Relaxed surfaces of BaLa2S2F4 (I4/mmm)

Miller indices refer to the conventional cell with roughly a = 4.1 Å, c = 19.8 Å. A slab's termination, or an adsorbate's site, needn't be the most stable one. Unless it was free, the lattice is the bulk crystal's, which may come from another functional.

A (110) slab (4 Ba, 16 F, 8 La and 8 S atoms), relaxed in r2SCAN with the first 14 atoms held:
36
Lattice="5.8252 0 0 -2.9126 10.1755 0 0 0 27.4504" pbc="T T F"
Ba 2.913 0 12.269
La 0 3.239 12.269
S 2.913 4.039 12.269
S 0 6.136 12.269
La 2.913 6.936 12.269
F 1.456 1.621 13.725
F 4.369 1.621 13.725
F -1.456 8.555 13.725
F 1.456 8.555 13.725
Ba 0 0 15.181
La 2.913 3.239 15.181
S 0 4.039 15.181
S 2.913 6.136 15.181
La 0 6.936 15.181
F 3.501 1.495 8.277
F 0.588 8.681 8.277
Ba 5.51 0 9.111
S 0.045 3.947 9.317
S 2.957 6.228 9.317
La 2.938 3.311 9.515
La 0.025 6.865 9.515
F 1.452 1.576 10.718
F -1.46 8.6 10.718
F 4.475 1.597 10.905
F 1.562 8.579 10.905
F 1.562 1.597 16.545
F -1.35 8.579 16.545
F 4.365 1.576 16.732
F 1.452 8.6 16.732
La 0.025 3.311 17.936
La 2.938 6.865 17.936
S 2.957 3.947 18.134
S 0.045 6.228 18.134
Ba 2.598 0 18.34
F 0.588 1.495 19.173
F -2.324 8.681 19.173

A (110) slab (4 Ba, 16 F, 8 La and 8 S atoms), relaxed in r2SCAN with the first 18 atoms held:
36
Lattice="5.8252 0 0 -2.9126 10.1755 0 0 0 25.9941" pbc="T T F"
Ba 2.913 0 10.813
La 0 3.239 10.813
S 2.913 4.039 10.813
S 0 6.136 10.813
La 2.913 6.936 10.813
F 1.456 1.621 12.269
F 4.369 1.621 12.269
F -1.456 8.555 12.269
F 1.456 8.555 12.269
Ba 0 0 13.725
La 2.913 3.239 13.725
S 0 4.039 13.725
S 2.913 6.136 13.725
La 0 6.936 13.725
F 1.456 1.621 15.181
F 4.369 1.621 15.181
F -1.456 8.555 15.181
F 1.456 8.555 15.181
Ba 0 0 7.75
S 0 3.938 7.753
S 2.913 6.237 7.753
La 2.913 3.415 8.141
La 0 6.761 8.141
F 1.433 1.599 9.224
F 4.392 1.599 9.224
F -1.48 8.576 9.224
F 1.48 8.576 9.224
S 2.913 4.308 16.451
S 0 5.868 16.451
La 0 2.99 16.739
La 2.913 7.186 16.739
Ba 2.913 0 17.223
F 1.359 1.816 18.018
F 4.466 1.816 18.018
F -1.554 8.36 18.018
F 1.554 8.36 18.018

A (101) slab (3 Ba, 12 F, 6 La and 6 S atoms), relaxed in r2SCAN:
27
Lattice="4.119 0 0 -2.0595 10.3818 0 0 0 27.2685" pbc="T T F"
F 0 3.76 7.136
La 2.06 4.007 8.287
F 2.06 1.561 8.54
S 2.06 6.714 8.823
Ba 0 0.062 9.354
F 0 9.299 10.111
S 0 3.799 10.384
La 0 6.968 10.886
F 2.06 8.347 11.376
F 0 1.136 11.791
La 2.06 2.776 12.402
S 2.06 5.599 12.824
F 0 7.946 13.379
Ba 2.06 9.565 13.634
F 2.06 0.801 13.889
S 0 3.149 14.444
La 0 5.971 14.867
F 2.06 7.612 15.477
F 0 0.4 15.893
La 2.06 1.779 16.382
S 2.06 4.949 16.885
F 0 9.83 17.158
Ba 2.06 8.685 17.914
S 0 2.034 18.445
F 0 7.186 18.729
La 0 4.741 18.982
F 2.06 4.988 20.132

A (112) slab (4 Ba, 16 F, 8 La and 8 S atoms), relaxed in r2SCAN with the first 14 atoms held:
36
Lattice="5.8252 0 0 0 10.5841 0 0 0 27.0633" pbc="T T F"
Ba 2.913 9.783 11.654
La 0 2.313 12.546
F 1.456 7.824 12.608
F 4.369 7.824 12.608
S 2.913 3.082 12.766
S 0 5.098 13.343
F 1.456 0.356 13.5
F 4.369 0.356 13.5
La 2.913 5.867 13.563
Ba 0 8.981 14.454
La 2.913 1.511 15.346
F 1.456 7.022 15.409
F 4.369 7.022 15.409
S 0 2.28 15.566
F 2.479 1.484 8.346
Ba 0.131 0.249 8.881
S 5.796 3.846 9.797
La 2.883 3.187 9.946
F 1.303 8.802 9.86
F 4.629 8.807 9.922
S 2.899 5.949 10.583
F 4.399 1.191 10.694
F 1.369 1.178 10.849
La 5.824 6.79 10.798
S 2.922 4.256 16.061
F 4.251 10.163 16.181
La 0.021 5.174 16.409
F 1.448 10.079 16.351
Ba 3.032 8.216 17.508
La 5.783 0.795 17.969
F 1.564 6.098 18.164
F 4.326 6.064 18.153
S 2.877 1.342 18.374
F 5.325 9.215 18.557
La 2.915 4.15 18.808
S 5.816 3.494 19.029

A (103) slab (3 Ba, 12 F, 6 La and 6 S atoms), relaxed in r2SCAN:
27
Lattice="4.119 0 0 -2.0595 11.9044 0 0 0 25.6903" pbc="T T F"
S 0 3.654 8.077
F 0 0.486 8.343
F 0 8.196 8.664
Ba 2.06 9.866 9.101
La 2.06 1.903 9.174
La 0 5.864 9.68
F 0 11.164 10.022
F 2.06 7.226 10.152
S 2.06 4.216 10.969
S 0 1.358 11.404
F 2.06 10.016 11.682
F 0 6.243 12.155
La 0 11.51 12.559
Ba 2.06 7.629 12.845
La 0 3.748 13.132
F 0 9.014 13.536
F 2.06 5.241 14.008
S 2.06 1.995 14.287
S 2.06 11.041 14.722
F 2.06 8.032 15.538
F 0 4.093 15.668
La 0 9.393 16.01
La 0 1.45 16.516
Ba 2.06 5.392 16.589
F 0 7.062 17.026
F 2.06 2.867 17.347
S 0 11.604 17.614

A (001) slab (6 Ba, 24 F, 12 La and 12 S atoms), relaxed in r2SCAN:
54
Lattice="5.8252 0 0 2.9126 8.7378 0 0 0 34.0542" pbc="T T F"
S 2.911 2.907 7.646
S 5.824 6.023 8.188
S 2.911 8.529 8.188
La 2.911 0.18 8.75
La 5.824 2.907 8.756
La 2.911 5.634 8.75
F 1.397 1.595 10.247
F 4.425 1.596 10.247
F 4.425 4.218 10.247
F 7.222 4.218 10.247
F 2.912 6.304 10.993
F 5.825 8.248 10.993
Ba 5.823 5.842 11.894
Ba 2.91 8.71 11.894
Ba 2.911 2.907 12.004
F 1.424 1.438 13.52
F 4.399 1.44 13.521
F 4.399 4.374 13.521
F 7.25 4.376 13.52
F 4.365 7.274 13.559
F 7.277 7.277 13.559
La 2.911 5.838 15.135
La 5.823 8.713 15.135
La 5.823 2.907 15.167
S 2.91 2.907 15.917
S 5.823 0.001 15.959
S 5.823 5.813 15.959
S 2.911 0.001 18.031
S 2.911 5.813 18.031
S 5.823 2.907 18.073
La 2.911 2.907 18.824
La 5.823 5.838 18.855
La 2.911 8.713 18.855
F 4.365 7.277 20.432
F 7.277 7.274 20.432
F 1.486 1.44 20.47
F 4.337 1.438 20.47
F 1.486 4.374 20.47
F 4.337 4.376 20.47
Ba 5.824 2.907 21.987
Ba 2.91 5.842 22.096
Ba 5.823 8.71 22.096
F 5.825 6.304 22.998
F 2.912 8.248 22.998
F 1.513 1.596 23.744
F 4.31 1.595 23.744
F 1.513 4.218 23.744
F 4.31 4.218 23.744
La 5.824 0.18 25.24
La 2.911 2.907 25.234
La 5.824 5.634 25.24
S 2.911 6.023 25.802
S 5.824 8.529 25.802
S 5.824 2.907 26.345
